Relaxed point defects in K2Li2TiO4 (P21/c)

Each is one defect in a periodic cell, named by the atoms that it adds and removes. Nearby atoms may have rearranged, and its site needn't be the most stable one. Unless it was free, the lattice is the bulk crystal's, which may come from another functional.

One O vacancy (K16Li16O31Ti8, charge +2), loosely relaxed in r2SCAN:
71
Lattice="5.638 -8.3264 -0.0359 5.638 8.3264 -0.0359 1.9325 0 10.8657" pbc="T T T"
O 7.056 -3.042 0.312
Ti 7.612 -1.354 0.519
Li 4.526 -0.196 0.794
Li 10.466 -0.181 0.849
Ti 1.91 -1.732 0.938
O 9.351 1.598 0.854
K 6.564 -5.821 1.002
O 3.64 1.636 0.968
O 6.424 -0.17 1.17
K 6.357 2.482 1.25
O 0.986 -0.177 1.29
O 6.78 5.016 1.391
O 9.084 -1.267 1.551
O 3.51 -1.443 1.741
K 3.956 4.325 1.796
K 3.964 -4.22 1.902
Li 2.676 0.487 2.193
Li 8.43 0.556 2.197
Li 6.763 4.638 3.296
Li 6.794 -3.671 3.518
K 5.375 0.033 3.59
K 11.122 0.052 3.626
O 5.975 -5.434 3.712
O 5.939 2.768 3.848
O 2.602 0.862 4.045
O 8.308 0.908 4.018
O 8.51 -4.311 4.136
O 8.496 3.981 4.208
K 8.625 -1.649 4.389
O 5.781 5.779 4.399
Ti 7.577 -5.86 4.521
O 5.846 -2.466 4.49
K 2.963 -1.704 4.474
Li 4.75 -4.259 4.642
Ti 7.561 2.458 4.617
Li 4.744 4.009 4.604
Li 8.395 -4.01 6.174
Li 8.402 4.337 6.186
Ti 5.663 5.834 6.206
O 7.473 -5.788 6.329
Ti 5.675 -2.455 6.314
K 10.277 1.716 6.295
K 4.72 1.702 6.395
O 7.509 2.516 6.444
O 4.637 -3.934 6.563
O 10.551 -0.887 6.636
O 4.668 4.351 6.591
O 4.989 -0.869 6.86
O 7.212 5.542 7.133
O 7.214 -2.905 7.212
K 7.855 -0.14 7.284
K 2.31 0 7.268
Li 6.293 -4.774 7.438
Li 6.459 3.673 7.581
Li 10.956 -0.825 8.387
Li 4.898 -0.516 8.726
K 9.077 -4.366 8.814
O 5.504 -5.735 8.927
K 9.114 4.191 8.876
O 4.031 1.383 9.224
O 6.445 3.229 9.464
O 12.473 0.009 9.617
O 6.555 0.139 9.63
O 9.809 -0.256 9.741
K 6.57 -2.568 9.852
O 3.971 -1.67 9.984
Ti 11.162 1.183 9.973
Ti 5.637 1.696 10.011
K 6.891 5.731 10.021
Li 3.025 0.089 10.153
Li 8.205 0.45 10.194

One Ti vacancy (K16Li16O32Ti7, charge -4), loosely relaxed in r2SCAN:
71
Lattice="5.638 -8.3264 -0.0359 5.638 8.3264 -0.0359 1.9325 0 10.8657" pbc="T T T"
Li 4.647 -0.235 0.678
Ti 7.551 -1.758 0.781
Ti 1.785 -1.67 0.85
Li 10.224 -0.11 0.781
K 6.384 -5.9 0.947
O 7.13 -3.485 1.136
O 6.51 -0.276 1.148
O 9.191 1.565 1.054
O 3.756 1.677 1.091
K 6.535 2.424 1.077
O 0.816 -0.176 1.308
O 6.803 5.04 1.386
O 9.122 -1.369 1.631
O 3.398 -1.283 1.55
K 4.203 -3.829 1.84
K 4.16 4.293 1.857
Li 2.677 0.434 2.211
Li 8.275 0.356 2.186
Li 6.817 -3.814 3.039
Li 6.977 4.78 3.311
K 5.267 -0.122 3.46
O 6.043 -5.651 3.644
K 10.95 -0.079 3.637
O 5.955 2.722 3.732
O 5.686 -2.659 3.783
O 8.23 0.754 4.03
O 8.667 -4.475 4.137
O 2.665 0.738 4.096
O 8.52 3.884 4.109
Ti 7.618 -5.952 4.485
Ti 7.566 2.388 4.511
O 5.815 5.749 4.476
Li 4.929 -4.182 4.611
K 8.042 -1.866 4.572
Li 4.889 4.047 4.589
K 3.734 -1.895 5.346
K 4.642 1.772 6.1
Li 8.494 4.135 6.135
Li 8.662 -4.104 6.188
O 7.446 -5.828 6.284
O 7.434 2.465 6.333
Ti 5.768 5.825 6.302
K 10.304 1.662 6.436
O 4.62 -4.162 6.574
Li 6.43 -4.134 6.612
O 4.853 4.286 6.689
O 10.883 -0.866 6.884
O 7.702 -2.833 6.969
O 4.899 -0.419 7.056
O 7.357 5.411 7.082
K 7.527 -0.187 7.182
K 2.23 0.058 7.354
Li 6.459 3.594 7.572
K 5.784 -2.501 8.549
Li 10.558 -0.359 8.695
Li 4.768 -0.17 8.807
K 9.084 4.018 8.871
K 8.853 -4.049 9.007
O 9.67 1.403 9.258
O 4.01 1.548 9.524
O 6.484 3.341 9.55
O 6.593 0.261 9.693
O 12.292 0.338 9.675
K 6.663 5.948 9.689
O 6.232 -4.87 9.914
O 9.69 -1.561 9.859
O 3.651 -1.515 9.9
Li 8.513 0.083 10.029
Ti 5.7 1.803 10.142
Ti 11.245 1.795 10.118
Li 2.834 0.221 10.182

One Ti vacancy (K16Li16O32Ti7, charge -3, atomic moments summing to 0.8 μB), loosely relaxed in r2SCAN:
71
Lattice="5.638 -8.3264 -0.0359 5.638 8.3264 -0.0359 1.9325 0 10.8657" pbc="T T T"
Li 4.648 -0.327 0.666
Ti 1.823 -1.768 0.832
Ti 7.52 -1.816 0.783
Li 10.283 -0.207 0.819
K 6.491 -5.964 1.046
O 3.713 1.577 0.98
O 9.304 1.506 1.127
K 6.54 2.348 1.095
O 6.509 -0.323 1.158
O 7.024 -3.484 1.282
O 0.873 -0.259 1.272
O 6.768 4.963 1.336
O 3.433 -1.415 1.579
O 9.109 -1.437 1.604
K 4.109 4.171 1.833
K 4.261 -3.945 1.913
Li 2.713 0.347 2.131
Li 8.283 0.324 2.172
Li 6.819 -3.795 3.25
Li 6.821 4.681 3.291
K 5.39 -0.04 3.577
K 10.957 0.043 3.656
O 5.965 2.822 3.759
O 6.017 -5.636 3.862
O 2.661 0.718 3.959
O 8.147 0.801 4.002
O 8.619 -4.469 4.106
O 5.745 -2.584 4.102
O 8.524 3.946 4.135
K 8.362 -1.814 4.382
Ti 7.683 -5.997 4.517
Ti 7.572 2.448 4.548
O 5.768 5.804 4.487
Li 4.813 4.034 4.668
Li 4.917 -4.162 4.763
K 3.247 -1.78 4.82
Li 5.776 -2.355 6.059
Li 8.399 -4.111 6.168
Li 8.442 4.272 6.184
O 7.732 -5.991 6.32
Ti 5.639 5.9 6.305
K 4.734 1.715 6.446
O 7.434 2.552 6.369
O 4.576 -3.826 6.64
O 4.715 4.353 6.673
O 7.637 -2.606 6.78
O 10.746 -0.758 6.823
O 4.949 -0.739 6.837
K 10.783 2.027 6.789
K 7.801 -0.038 7.134
O 7.22 5.487 7.108
K 2.285 -0.149 7.397
Li 6.41 3.697 7.547
K 6.027 -2.697 8.731
Li 4.84 -0.413 8.68
Li 10.547 -0.412 8.702
K 8.862 -4.209 8.904
K 9.031 4.016 8.926
O 4.055 1.369 9.317
O 9.694 1.38 9.358
O 6.405 3.262 9.464
O 6.63 0.142 9.609
O 12.295 0.222 9.686
O 9.63 -1.673 9.839
K 6.645 5.863 9.804
O 6.364 -5.013 9.914
O 3.743 -1.626 9.872
Li 8.515 0.022 10.03
Ti 5.703 1.674 10.031
Li 2.881 0.13 10.149
Ti 11.303 1.696 10.188

One interstitial O atom (K16Li16O33Ti8, charge -2), loosely relaxed in r2SCAN:
73
Lattice="5.638 -8.3264 -0.0359 5.638 8.3264 -0.0359 1.9325 0 10.8657" pbc="T T T"
O 8.34 -3.667 0.13
Ti 7.58 -2.06 0.657
Li 10.264 -0.177 0.696
Li 4.757 -0.124 0.743
K 6.732 -5.559 0.937
Ti 1.871 -1.633 0.87
O 9.317 1.634 0.891
K 6.541 2.427 0.947
O 3.804 1.679 0.971
O 6.618 -0.173 1.088
O 0.902 -0.104 1.204
O 6.917 5.06 1.414
O 6.236 -2.971 1.561
O 9.105 -1.38 1.596
O 3.45 -1.246 1.668
K 3.943 -4.174 1.819
Li 8.219 0.314 1.913
K 4.313 4.299 1.989
Li 2.716 0.571 2.098
Li 6.586 -3.58 3.269
Li 6.809 4.648 3.289
K 5.454 -0.045 3.368
K 10.923 0.163 3.404
O 5.912 -5.474 3.8
O 5.961 2.809 3.778
O 8.258 0.86 3.914
O 2.579 0.9 4.017
O 8.518 -4.332 4.198
K 8.52 -1.701 4.239
O 8.53 3.982 4.197
K 2.931 -1.67 4.362
O 5.762 5.826 4.4
Ti 7.536 -5.839 4.546
O 5.693 -2.48 4.542
Ti 7.58 2.427 4.513
Li 4.78 4.018 4.636
Li 4.76 -4.261 4.673
Li 8.446 -4.005 6.152
Li 8.464 4.265 6.162
Ti 5.693 5.871 6.224
Ti 5.633 -2.448 6.347
O 7.509 2.454 6.329
O 7.473 -5.803 6.374
K 4.702 1.689 6.43
K 10.297 1.696 6.421
O 4.726 4.346 6.571
O 4.685 -3.993 6.67
O 10.673 -0.863 6.764
O 4.949 -0.861 6.912
O 7.309 5.505 6.982
O 7.264 -2.826 7.058
K 2.245 -0.087 7.341
K 7.926 -0.145 7.423
Li 6.55 3.633 7.499
Li 6.478 -4.649 7.562
Li 10.513 -0.511 8.7
K 9.091 -4.178 8.82
Li 4.928 -0.418 8.796
K 9.223 4.132 9.023
O 9.779 1.368 9.129
O 4.124 1.428 9.211
O 6.713 3.144 9.295
O 6.39 -5.02 9.432
O 6.609 0.193 9.644
O 12.322 0.156 9.577
O 9.302 -1.551 9.686
K 6.641 5.753 9.823
O 3.906 -1.605 9.916
Ti 11.37 1.691 9.948
K 6.703 -2.433 9.982
Ti 5.76 1.775 10.007
Li 8.591 0.108 10.124
Li 2.926 0.228 10.122

One interstitial O atom (K16Li16O33Ti8, charge -1, atomic moments summing to 0.8 μB), loosely relaxed in r2SCAN:
73
Lattice="5.638 -8.3264 -0.0359 5.638 8.3264 -0.0359 1.9325 0 10.8657" pbc="T T T"
O 8.034 -3.714 0.342
Ti 7.569 -1.836 0.681
Li 4.722 -0.147 0.738
Li 10.298 -0.123 0.687
Ti 1.887 -1.67 0.86
O 9.31 1.646 0.877
K 6.543 2.435 0.944
K 6.574 -5.761 0.983
O 3.801 1.631 0.974
O 6.613 -0.21 1.104
O 0.91 -0.149 1.203
O 6.896 5.035 1.39
O 6.323 -3 1.542
O 9.129 -1.338 1.549
O 3.476 -1.299 1.662
K 3.948 -4.16 1.824
Li 8.274 0.397 1.98
K 4.28 4.237 1.973
Li 2.721 0.527 2.111
Li 6.673 -3.637 3.294
Li 6.801 4.648 3.279
K 5.412 0.023 3.43
K 10.982 0.1 3.46
O 5.934 -5.487 3.787
O 5.962 2.811 3.763
O 8.25 0.863 3.918
O 2.596 0.887 4.017
O 8.525 -4.333 4.191
O 8.532 3.979 4.192
K 8.54 -1.698 4.28
K 2.94 -1.684 4.386
O 5.77 5.813 4.409
Ti 7.553 -5.85 4.548
O 5.737 -2.481 4.497
Ti 7.574 2.438 4.521
Li 4.787 4.022 4.644
Li 4.771 -4.263 4.653
Li 8.449 -4.003 6.157
Li 8.455 4.282 6.162
Ti 5.69 5.877 6.232
Ti 5.657 -2.442 6.311
O 7.491 2.475 6.339
O 7.479 -5.801 6.373
K 4.699 1.702 6.445
K 10.304 1.722 6.385
O 4.69 -3.971 6.644
O 4.715 4.362 6.588
O 10.668 -0.841 6.734
O 4.973 -0.854 6.869
O 7.294 5.506 7.019
O 7.274 -2.815 7.063
K 2.252 -0.082 7.315
K 7.914 -0.107 7.34
Li 6.467 -4.637 7.547
Li 6.524 3.657 7.52
Li 10.561 -0.445 8.633
K 9.109 -4.248 8.843
Li 4.942 -0.452 8.761
K 9.172 4.154 8.986
O 9.766 1.392 9.114
O 4.128 1.371 9.219
O 6.397 -5.007 9.426
O 6.57 3.215 9.363
O 6.663 0.191 9.629
O 12.329 0.187 9.566
O 9.468 -1.505 9.723
K 6.753 -2.449 9.911
O 3.928 -1.627 9.908
Ti 11.362 1.713 9.927
K 6.555 5.786 9.878
Ti 5.745 1.733 10.013
Li 2.938 0.162 10.091
Li 8.599 0.153 10.061

One interstitial K atom (K17Li16O32Ti8, charge +1), loosely relaxed in r2SCAN:
73
Lattice="5.638 -8.3264 -0.0359 5.638 8.3264 -0.0359 1.9325 0 10.8657" pbc="T T T"
Li 4.481 -0.182 0.666
Li 10.186 -0.164 0.69
O 3.241 1.63 0.744
K 6.572 2.483 0.718
Ti 1.794 -1.758 0.787
Ti 7.394 -1.604 0.847
K 6.35 -5.844 0.874
O 9.243 1.646 0.905
O 0.766 -0.278 1.132
O 6.356 -0.118 1.229
O 6.755 -3.235 1.339
O 6.755 4.976 1.31
K 4.021 4.449 1.609
O 3.35 -1.335 1.651
O 8.981 -1.272 1.69
K 4.039 -4.094 1.848
Li 2.326 0.357 2.04
Li 8.347 0.558 2.169
K 4.401 1.625 2.838
Li 6.797 -3.776 3.158
Li 6.8 4.673 3.238
K 10.961 0.061 3.482
O 5.932 -5.52 3.644
K 5.983 -0.407 3.836
O 6.135 2.929 3.82
O 8.672 -4.586 4.043
O 2.354 0.752 4.015
O 8.325 0.838 4.082
O 8.667 3.994 4.228
K 8.738 -1.845 4.426
K 3 -1.709 4.449
O 5.81 5.842 4.431
Ti 7.473 -5.911 4.51
O 6.023 -2.757 4.531
Ti 7.709 2.487 4.602
Li 4.872 4.074 4.626
Li 4.881 -4.345 4.672
Li 8.462 -4.118 6.192
Li 8.515 4.328 6.199
O 7.403 -5.804 6.324
Ti 5.784 -2.564 6.326
Ti 5.713 5.875 6.258
K 4.701 1.715 6.387
K 10.306 1.672 6.434
O 7.555 2.542 6.408
O 4.716 4.362 6.579
O 4.744 -4.013 6.69
O 5.122 -0.891 6.664
O 10.63 -0.896 6.818
O 7.312 5.511 7.052
O 7.352 -2.897 7.179
K 2.173 -0.017 7.243
K 7.872 -0.079 7.267
Li 6.483 3.675 7.524
Li 6.503 -4.715 7.617
Li 4.861 -0.544 8.579
Li 10.495 -0.46 8.689
O 4.036 1.274 8.943
K 9.119 4.102 8.914
K 9.181 -4.123 8.959
O 9.684 1.383 9.169
O 6.287 3.312 9.41
O 6.398 -5.036 9.486
O 6.61 0.2 9.602
O 12.265 0.197 9.564
K 6.678 5.91 9.667
K 6.677 -2.468 9.847
O 3.889 -1.674 9.837
Ti 5.561 1.69 9.839
O 9.482 -1.548 9.902
Ti 11.304 1.706 9.949
Li 2.896 0.127 10.016
Li 8.477 0.171 10.015

One interstitial Ti atom (K16Li16O32Ti9, charge +4), loosely relaxed in r2SCAN:
73
Lattice="5.638 -8.3264 -0.0359 5.638 8.3264 -0.0359 1.9325 0 10.8657" pbc="T T T"
Li 10.403 -0.114 0.618
K 6.52 2.389 0.633
K 6.469 -5.924 0.704
Li 4.545 -0.101 0.727
Ti 1.925 -1.762 0.869
Ti 7.347 -1.803 0.896
O 9.225 1.345 0.879
O 3.618 1.63 0.955
O 0.898 -0.272 1.213
O 6.435 -0.316 1.295
O 6.892 4.959 1.308
O 6.217 -3.225 1.451
K 3.763 -4.48 1.679
O 3.514 -1.356 1.761
K 4.401 4.07 1.812
Li 2.613 0.474 2.101
Li 8.159 0.62 2.235
O 8.432 -2.228 2.329
Li 5.099 -1.927 2.355
Ti 7.116 -3.439 3.158
Li 6.863 4.713 3.243
O 6.22 -5.133 3.507
K 11.093 0.071 3.52
K 5.223 0.482 3.598
O 6.039 2.912 3.732
O 2.569 0.9 3.999
O 8.391 0.982 4.017
O 8.572 -4.25 4.139
O 8.621 4.06 4.144
O 6.026 -2.385 4.187
Ti 7.643 -5.857 4.536
Ti 7.641 2.556 4.547
O 5.891 5.88 4.458
Li 4.771 -4.369 4.552
K 2.892 -1.637 4.575
Li 4.928 4.147 4.629
K 8.825 -1.431 4.877
Li 8.52 4.369 6.142
Li 8.544 -3.982 6.21
Ti 5.791 -2.405 6.188
O 7.49 -5.763 6.297
Ti 5.787 5.888 6.282
O 7.574 2.611 6.36
O 4.825 -3.904 6.452
K 10.307 1.707 6.52
K 4.798 1.755 6.572
O 4.756 4.388 6.578
O 5.077 -0.876 6.747
O 10.697 -0.864 6.797
O 7.333 -2.777 7.019
O 7.379 5.535 7.088
K 2.244 -0.003 7.308
K 7.8 0.133 7.341
Li 6.505 -4.655 7.545
Li 6.578 3.701 7.554
Li 10.58 -0.613 8.665
Li 4.937 -0.52 8.699
K 9.249 4.124 8.838
K 9.266 -4.226 8.896
O 9.711 1.185 9.13
O 4.104 1.304 9.17
O 6.305 -5.135 9.421
O 6.408 3.24 9.423
O 12.359 0.112 9.577
K 6.645 -2.537 9.744
O 6.687 0.15 9.691
K 6.842 5.793 9.762
O 4.017 -1.684 9.931
Ti 11.304 1.56 9.906
O 9.708 -1.767 10.044
Li 2.991 0.034 10.045
Li 8.561 0.022 10.034
Ti 5.69 1.673 9.989

One interstitial Ti atom (K16Li16O32Ti9, charge +3, atomic moments summing to 0.9 μB), loosely relaxed in r2SCAN:
73
Lattice="5.638 -8.3264 -0.0359 5.638 8.3264 -0.0359 1.9325 0 10.8657" pbc="T T T"
Li 10.376 -0.142 0.628
Li 4.558 -0.104 0.728
K 6.528 2.367 0.705
K 6.468 -5.918 0.752
Ti 1.926 -1.76 0.871
Ti 7.337 -1.831 0.894
O 9.218 1.342 0.883
O 3.623 1.629 0.945
O 0.888 -0.28 1.214
O 6.422 -0.319 1.296
O 6.898 4.954 1.308
O 6.193 -3.236 1.359
K 3.798 -4.498 1.718
O 3.512 -1.355 1.758
K 4.389 4.077 1.832
Li 2.622 0.483 2.117
Li 8.168 0.519 2.234
O 8.511 -2.154 2.251
Li 5.109 -1.946 2.326
Ti 7.101 -3.425 3.166
Li 6.871 4.711 3.25
O 6.165 -5.211 3.514
K 11.104 0.126 3.53
K 5.243 0.462 3.618
O 6.05 2.908 3.731
O 2.587 0.914 3.997
O 8.384 0.968 4.018
O 8.641 -4.258 4.159
O 5.938 -2.376 4.205
O 8.618 4.057 4.156
Ti 7.64 -5.817 4.514
Li 4.793 -4.341 4.544
Ti 7.648 2.547 4.548
O 5.918 5.886 4.47
K 2.911 -1.629 4.564
Li 4.925 4.143 4.636
K 8.842 -1.484 4.809
Li 8.519 4.369 6.149
Li 8.547 -3.988 6.185
Ti 5.783 -2.396 6.178
O 7.486 -5.738 6.298
Ti 5.795 5.897 6.293
O 7.569 2.604 6.363
O 4.811 -3.89 6.476
K 10.323 1.725 6.506
K 4.76 1.769 6.548
O 4.77 4.399 6.6
O 5.066 -0.86 6.744
O 10.701 -0.851 6.796
O 7.334 -2.762 7.004
O 7.384 5.539 7.107
K 2.227 0.028 7.3
K 7.819 0.107 7.321
Li 6.507 -4.64 7.529
Li 6.573 3.702 7.556
Li 10.568 -0.613 8.668
Li 4.935 -0.525 8.692
K 9.245 -4.222 8.901
K 9.241 4.116 8.86
O 9.707 1.193 9.133
O 4.101 1.305 9.165
O 6.292 -5.133 9.418
O 6.41 3.243 9.422
O 12.357 0.115 9.578
O 6.686 0.152 9.676
K 6.658 -2.539 9.766
K 6.814 5.795 9.78
O 4.014 -1.683 9.931
Ti 11.299 1.562 9.913
O 9.705 -1.758 10.018
Li 8.568 0.009 10.048
Ti 5.691 1.673 9.981
Li 2.986 0.04 10.053

O in place of one K atom (K15Li16O33Ti8, charge -1), loosely relaxed in r2SCAN:
72
Lattice="5.638 -8.3264 -0.0359 5.638 8.3264 -0.0359 1.9325 0 10.8657" pbc="T T T"
Li 4.592 -0.105 0.729
Ti 1.855 -1.679 0.837
Ti 7.466 -1.686 0.833
Li 10.295 -0.111 0.775
O 3.632 1.681 0.91
K 6.533 -5.837 0.991
O 9.376 1.723 1.011
K 6.485 2.464 0.959
O 0.888 -0.169 1.235
O 6.471 -0.178 1.172
O 6.833 5.033 1.315
O 6.827 -3.287 1.391
O 3.456 -1.313 1.632
O 9.078 -1.299 1.596
K 4.091 4.297 1.82
K 4.14 -3.982 1.904
Li 2.66 0.501 2.147
Li 8.286 0.508 2.083
Li 6.788 4.637 3.199
Li 6.766 -3.652 3.278
K 5.356 0.071 3.547
K 10.918 0.272 3.567
O 6.028 -5.453 3.694
O 5.966 2.839 3.657
O 8.118 0.833 3.946
O 2.659 0.906 4.027
O 8.563 -4.311 4.132
O 8.561 3.957 4.162
O 5.768 5.745 4.347
O 5.737 -2.498 4.409
K 8.601 -1.668 4.416
Ti 7.602 -5.823 4.536
K 2.917 -1.694 4.475
Ti 7.544 2.464 4.503
Li 4.809 4.034 4.581
Li 4.804 -4.442 4.723
Li 8.455 -3.958 6.138
O 11.031 -0.454 6.097
Li 8.491 4.226 6.149
Ti 5.677 -2.424 6.231
Ti 5.716 5.889 6.164
O 7.337 2.562 6.309
O 7.599 -5.703 6.359
K 4.669 1.716 6.385
O 4.735 -3.961 6.635
O 4.731 4.381 6.551
O 4.893 -0.864 6.779
O 7.333 -2.637 6.942
O 7.299 5.518 6.948
K 8.066 0.199 7.199
O 10.385 -1.153 7.269
K 2.13 0.099 7.307
Li 6.257 -4.902 7.44
Li 6.411 3.715 7.484
Li 4.841 -0.444 8.652
K 9.073 -4.197 8.831
Li 10.496 -0.352 8.946
K 9.141 4.097 8.912
O 4.042 1.387 9.18
O 6.344 -4.987 9.426
O 9.67 1.407 9.408
O 6.333 3.345 9.388
K 6.664 -2.402 9.633
O 6.627 0.237 9.58
O 12.267 0.246 9.661
K 6.652 5.923 9.68
O 3.861 -1.595 9.876
O 9.464 -1.642 9.883
Ti 5.657 1.748 9.954
Li 8.464 0.131 10.084
Li 2.894 0.168 10.097
Ti 11.325 1.78 10.054

O in place of one K atom (K15Li16O33Ti8, charge -3), loosely relaxed in r2SCAN:
72
Lattice="5.638 -8.3264 -0.0359 5.638 8.3264 -0.0359 1.9325 0 10.8657" pbc="T T T"
Ti 7.455 -1.7 0.814
Li 4.57 -0.191 0.758
Li 10.273 -0.125 0.793
K 6.485 -5.839 0.943
Ti 1.837 -1.686 0.908
K 6.466 2.492 0.915
O 3.628 1.61 0.979
O 9.291 1.682 1.006
O 6.462 -0.182 1.148
O 0.864 -0.172 1.248
O 6.831 -3.293 1.359
O 6.735 5.06 1.375
O 9.068 -1.33 1.592
O 3.41 -1.317 1.755
K 3.921 4.176 1.94
K 4.203 -3.971 2.01
Li 8.241 0.481 2.073
Li 2.583 0.528 2.261
Li 6.777 -3.682 3.339
Li 6.667 4.713 3.264
O 6.043 -5.379 3.443
K 5.259 0.164 3.49
K 10.926 0.202 3.602
O 5.849 2.9 3.655
O 8.06 0.865 3.904
O 2.537 0.873 4.161
O 8.495 3.92 4.157
O 8.402 -4.33 4.259
O 5.817 -2.265 4.341
K 8.525 -1.678 4.423
Ti 7.437 2.476 4.47
O 5.77 5.873 4.489
K 2.98 -1.737 4.571
Li 4.641 3.993 4.676
Ti 7.309 -5.946 4.765
Li 4.789 -5.131 4.854
O 5.703 -6.584 5.722
Li 8.452 -3.934 6.134
Ti 5.697 -2.409 6.15
Li 8.532 4.189 6.12
O 7.305 2.519 6.275
Ti 5.777 5.758 6.327
K 4.655 1.614 6.395
O 4.768 -3.969 6.535
O 7.913 -5.618 6.56
O 4.787 4.271 6.646
O 7.377 -2.497 6.829
O 4.764 -0.972 6.813
K 9.017 0.701 6.775
Li 6.116 -5.324 7.113
O 10.803 -1.122 7.135
O 7.393 5.346 7.081
K 1.896 0.155 7.188
Li 6.478 3.591 7.568
K 8.944 -4.408 8.743
Li 4.805 -0.49 8.652
Li 10.535 -0.51 8.849
K 9.262 4.191 8.862
O 4.04 1.338 9.245
O 9.655 1.377 9.342
K 6.743 -2.428 9.404
O 6.304 -5.028 9.495
O 6.402 3.249 9.479
O 6.589 0.159 9.644
O 12.266 0.201 9.687
K 6.646 5.85 9.731
O 9.465 -1.682 9.868
O 3.897 -1.631 9.953
Li 8.445 0.088 9.988
Ti 5.656 1.674 10.018
Li 2.878 0.109 10.092
Ti 11.288 1.725 10.055

O in place of one K atom (K15Li16O33Ti8, charge -2, atomic moments summing to 0.9 μB), loosely relaxed in r2SCAN:
72
Lattice="5.638 -8.3264 -0.0359 5.638 8.3264 -0.0359 1.9325 0 10.8657" pbc="T T T"
Li 4.589 -0.194 0.741
Ti 7.477 -1.721 0.784
Li 10.283 -0.13 0.788
K 6.486 -5.874 0.915
Ti 1.844 -1.709 0.891
O 3.656 1.597 0.942
O 9.308 1.68 0.969
K 6.494 2.455 0.956
O 6.477 -0.215 1.142
O 6.836 -3.32 1.324
O 0.871 -0.196 1.254
O 6.769 5.027 1.375
O 9.079 -1.35 1.58
O 3.432 -1.345 1.711
K 3.982 4.177 1.895
K 4.166 -4.028 1.991
Li 8.278 0.468 2.076
Li 2.615 0.5 2.187
Li 6.752 -3.647 3.271
Li 6.707 4.677 3.265
O 6.048 -5.403 3.457
K 5.31 0.14 3.494
K 10.949 0.215 3.746
O 5.914 2.882 3.701
O 8.101 0.85 3.925
O 2.599 0.922 4.061
O 8.463 -4.318 4.235
O 8.557 3.913 4.214
O 5.842 -2.324 4.359
K 8.561 -1.675 4.39
K 2.984 -1.727 4.52
Ti 7.502 2.46 4.524
O 5.777 5.847 4.459
Ti 7.429 -5.874 4.615
Li 4.713 4.024 4.659
Li 4.84 -4.962 4.92
O 5.992 -6.436 5.84
Li 8.441 -3.889 6.146
Ti 5.693 -2.39 6.17
Li 8.493 4.24 6.165
O 7.334 2.518 6.331
Ti 5.703 5.831 6.293
K 4.668 1.666 6.393
O 7.872 -5.637 6.536
O 4.738 -3.91 6.594
O 4.722 4.326 6.628
O 4.824 -0.892 6.768
O 7.355 -2.519 6.896
O 10.644 -0.978 6.905
O 7.31 5.443 7.087
K 1.932 0.119 7.204
K 8.177 0.171 7.183
Li 6.136 -5.138 7.317
Li 6.439 3.656 7.549
Li 4.796 -0.501 8.637
Li 10.511 -0.48 8.712
K 8.99 -4.346 8.807
K 9.17 4.092 8.877
O 4.042 1.326 9.224
O 9.638 1.348 9.334
O 6.293 -5.069 9.384
O 6.362 3.263 9.445
K 6.665 -2.474 9.545
O 6.625 0.16 9.582
O 12.259 0.173 9.648
O 9.487 -1.675 9.832
K 6.659 5.85 9.791
O 3.893 -1.654 9.932
Li 8.474 0.08 10.05
Ti 5.666 1.666 9.981
Ti 11.281 1.696 10.008
Li 2.879 0.092 10.081

O in place of one Li atom (K16Li15O33Ti8, charge +1), loosely relaxed in r2SCAN:
72
Lattice="5.638 -8.3264 -0.0359 5.638 8.3264 -0.0359 1.9325 0 10.8657" pbc="T T T"
K 6.428 -6.026 0.711
Li 10.252 -0.158 0.717
Ti 7.512 -1.707 0.836
Li 4.606 -0.168 0.769
Ti 1.847 -1.745 0.882
O 9.26 1.598 0.891
K 6.504 2.42 0.926
O 3.68 1.635 1.002
O 0.836 -0.251 1.228
O 6.527 -0.259 1.217
O 6.82 -3.531 1.273
O 6.829 4.975 1.385
O 9.086 -1.398 1.618
K 3.942 -4.145 1.726
O 3.446 -1.351 1.666
K 4.15 4.181 1.931
Li 2.59 0.478 2.076
Li 8.342 0.491 2.162
O 6.44 -3.545 2.734
O 6.171 -4.927 3.194
Li 6.84 4.59 3.264
K 5.221 0.206 3.505
K 10.971 -0.178 3.59
O 6.085 2.763 3.688
O 2.379 0.934 3.917
O 8.379 0.815 4.04
O 8.635 3.943 4.16
O 8.87 -4.52 4.321
K 8.271 -1.889 4.307
Ti 7.598 -5.732 4.409
K 2.879 -1.671 4.397
Ti 7.662 2.422 4.529
O 5.879 5.717 4.508
Li 4.834 -4.011 4.559
O 5.579 -2.205 4.613
Li 5.03 3.956 4.736
O 7.232 -5.767 6.164
Li 8.516 -4.013 6.203
Li 8.453 4.314 6.152
O 7.466 2.524 6.341
Ti 5.707 5.847 6.326
Ti 5.596 -2.363 6.394
K 10.237 1.704 6.447
K 4.71 1.709 6.508
O 4.684 -3.947 6.628
O 4.745 4.334 6.728
O 10.675 -0.868 6.802
O 7.272 -2.809 7.037
O 4.938 -0.806 7.043
O 7.304 5.498 7.129
K 7.837 -0.06 7.248
K 2.167 -0.01 7.274
Li 6.403 -4.622 7.475
Li 6.503 3.67 7.584
Li 10.544 -0.527 8.668
Li 4.866 -0.457 8.844
K 9.132 4.087 8.939
K 9.141 -4.238 8.957
O 9.696 1.276 9.152
O 4.059 1.355 9.297
O 6.362 -5.079 9.395
O 6.389 3.277 9.475
O 12.286 0.155 9.597
K 6.61 -2.474 9.73
O 6.657 0.176 9.685
K 6.728 5.836 9.847
O 3.886 -1.688 9.933
O 9.538 -1.701 9.923
Ti 11.296 1.662 9.93
Li 8.519 0.109 10.042
Ti 5.694 1.701 10.045
Li 2.887 0.037 10.074
